Relaxed crystal structures

MgMo2B2 (Cmmm), relaxed in r2SCAN:
{"group": "Cmmm", "cell": {"a": 3.099, "b": 12.286, "c": 3.13}, "sites": [["Mg", "2a", 0, 0, 0], ["B", "4i", 0, 0.2086, 0], ["Mo", "4j", 0, 0.3467, 0.5]]}

VMo2GaB4 (Pmmm), relaxed in r2SCAN:
{"group": "Pmmm", "cell": {"a": 3.037, "b": 3.096, "c": 8.367}, "sites": [["Ga", "1a", 0, 0, 0], ["V", "1g", 0, 0.5, 0.5], ["Mo", "2t", 0.5, 0.5, 0.198], ["B", "2q", 0, 0, 0.289], ["B", "2s", 0.5, 0, 0.3966]]}

NbMo2GaB4 (Pmmm), relaxed in r2SCAN:
{"group": "Pmmm", "cell": {"a": 3.096, "b": 3.194, "c": 8.378}, "sites": [["Ga", "1a", 0, 0, 0], ["Nb", "1g", 0, 0.5, 0.5], ["Mo", "2t", 0.5, 0.5, 0.1924], ["B", "2q", 0, 0, 0.2793], ["B", "2s", 0.5, 0, 0.3894]]}

TaMo2GaB4 (Pmmm), relaxed in r2SCAN:
{"group": "Pmmm", "cell": {"a": 3.093, "b": 3.184, "c": 8.383}, "sites": [["Ga", "1a", 0, 0, 0], ["Ta", "1g", 0, 0.5, 0.5], ["Mo", "2t", 0.5, 0.5, 0.1931], ["B", "2q", 0, 0, 0.2802], ["B", "2s", 0.5, 0, 0.3903]]}

TaMo2AlB4 (Pmmm), relaxed in r2SCAN:
{"group": "Pmmm", "cell": {"a": 3.091, "b": 3.175, "c": 8.413}, "sites": [["Al", "1a", 0, 0, 0], ["Ta", "1g", 0, 0.5, 0.5], ["Mo", "2t", 0.5, 0.5, 0.1954], ["B", "2q", 0, 0, 0.2781], ["B", "2s", 0.5, 0, 0.391]]}

Ta2Mo2SiB6 (Cmmm), relaxed in r2SCAN:
{"group": "Cmmm", "cell": {"a": 3.092, "b": 21.728, "c": 3.215}, "sites": [["Si", "2a", 0, 0, 0], ["Mo", "4j", 0, 0.4298, 0.5], ["Ta", "4j", 0, 0.1875, 0.5], ["B", "4i", 0, 0.1025, 0], ["B", "4i", 0, 0.3543, 0], ["B", "4i", 0, 0.2708, 0]]}

Ta4Mo8Ga3AlB16 (Pmmm), relaxed in r2SCAN:
{"group": "Pmmm", "cell": {"a": 6.187, "b": 6.363, "c": 8.392}, "sites": [["Al", "1a", 0, 0, 0], ["Ga", "1b", 0.5, 0, 0], ["Ga", "1e", 0, 0.5, 0], ["Ga", "1f", 0.5, 0.5, 0], ["Ta", "2n", 0, 0.2497, 0.5], ["Ta", "2p", 0.5, 0.25, 0.5], ["Mo", "8A", 0.2502, 0.2499, 0.1938], ["B", "2q", 0, 0, 0.2772], ["B", "2r", 0, 0.5, 0.2807], ["B", "2s", 0.5, 0, 0.2806], ["B", "2t", 0.5, 0.5, 0.2804], ["B", "4w", 0.2498, 0, 0.3902], ["B", "4x", 0.2498, 0.5, 0.3906]]}

Ta6Mo12Ga5AlB24 (Pmmm), relaxed in r2SCAN:
{"group": "Pmmm", "cell": {"a": 9.281, "b": 6.366, "c": 8.388}, "sites": [["Al", "1a", 0, 0, 0], ["Ga", "2i", 0.33, 0, 0], ["Ga", "1e", 0, 0.5, 0], ["Ga", "2k", 0.3328, 0.5, 0], ["Ta", "2n", 0, 0.2497, 0.5], ["Ta", "4z", 0.3336, 0.25, 0.5], ["Mo", "8A", 0.1666, 0.2501, 0.1943], ["Mo", "4v", 0.5, 0.2496, 0.193], ["B", "2q", 0, 0, 0.2772], ["B", "2r", 0, 0.5, 0.2807], ["B", "4w", 0.3335, 0, 0.2803], ["B", "4x", 0.3339, 0.5, 0.2801], ["B", "4w", 0.1666, 0, 0.3903], ["B", "4x", 0.1668, 0.5, 0.3909], ["B", "2s", 0.5, 0, 0.3903], ["B", "2t", 0.5, 0.5, 0.3902]]}

Ta6Mo12Ga5AlB24 (Pmm2), relaxed in r2SCAN:
{"group": "Pmm2", "cell": {"a": 9.317, "b": 3.204, "c": 16.601}, "sites": [["Al", "1a", 0, 0, 0.0415], ["Ga", "2e", 0.332, 0, 0.041], ["Mo", "1d", 0.5, 0.5, 0.1344], ["Mo", "2f", 0.1663, 0.5, 0.1345], ["B", "1a", 0, 0, 0.1803], ["B", "2e", 0.3336, 0, 0.1814], ["B", "1c", 0.5, 0, 0.2355], ["B", "2e", 0.1668, 0, 0.2356], ["Ta", "1b", 0, 0.5, 0.2907], ["Ta", "2f", 0.3335, 0.5, 0.2911], ["B", "1c", 0.5, 0, 0.3455], ["B", "2e", 0.1666, 0, 0.3454], ["B", "1a", 0, 0, 0.4035], ["B", "2e", 0.3332, 0, 0.4036], ["Mo", "1d", 0.5, 0.5, 0.4456], ["Mo", "2f", 0.1666, 0.5, 0.4456], ["Mo", "1a", 0, 0, 0.5547], ["Mo", "2e", 0.3333, 0, 0.5546], ["B", "1d", 0.5, 0.5, 0.5968], ["B", "2f", 0.1667, 0.5, 0.5967], ["B", "1b", 0, 0.5, 0.6547], ["B", "2f", 0.3334, 0.5, 0.6548], ["Ta", "1c", 0.5, 0, 0.7094], ["Ta", "2e", 0.1668, 0, 0.7092], ["B", "1b", 0, 0.5, 0.7647], ["B", "2f", 0.3333, 0.5, 0.7648], ["B", "1d", 0.5, 0.5, 0.8192], ["B", "2f", 0.1666, 0.5, 0.8189], ["Mo", "1a", 0, 0, 0.8657], ["Mo", "2e", 0.3335, 0, 0.8658], ["Ga", "1d", 0.5, 0.5, 0.9598], ["Ga", "2f", 0.1655, 0.5, 0.9588]]}

Ta6Mo12Ga5AlB24 (P-62m), relaxed in r2SCAN:
{"group": "P-62m", "cell": {"a": 5.343, "c": 20.763}, "sites": [["Al", "1a", 0, 0, 0], ["Ga", "2c", "1/3", "2/3", 0], ["Ga", "1b", 0, 0, 0.5], ["Ga", "2d", "1/3", "2/3", 0.5], ["Mo", "6i", 0.334, 0, 0.1008], ["Ta", "6i", 0.3332, 0, 0.2507], ["Mo", "6i", 0.3333, 0, 0.4005], ["B", "6i", 0.6666, 0, 0.1708], ["B", "2e", 0, 0, 0.1706], ["B", "4h", "1/3", "2/3", 0.1708], ["B", "6i", 0.6666, 0, 0.3304], ["B", "2e", 0, 0, 0.3305], ["B", "4h", "1/3", "2/3", 0.3305]]}
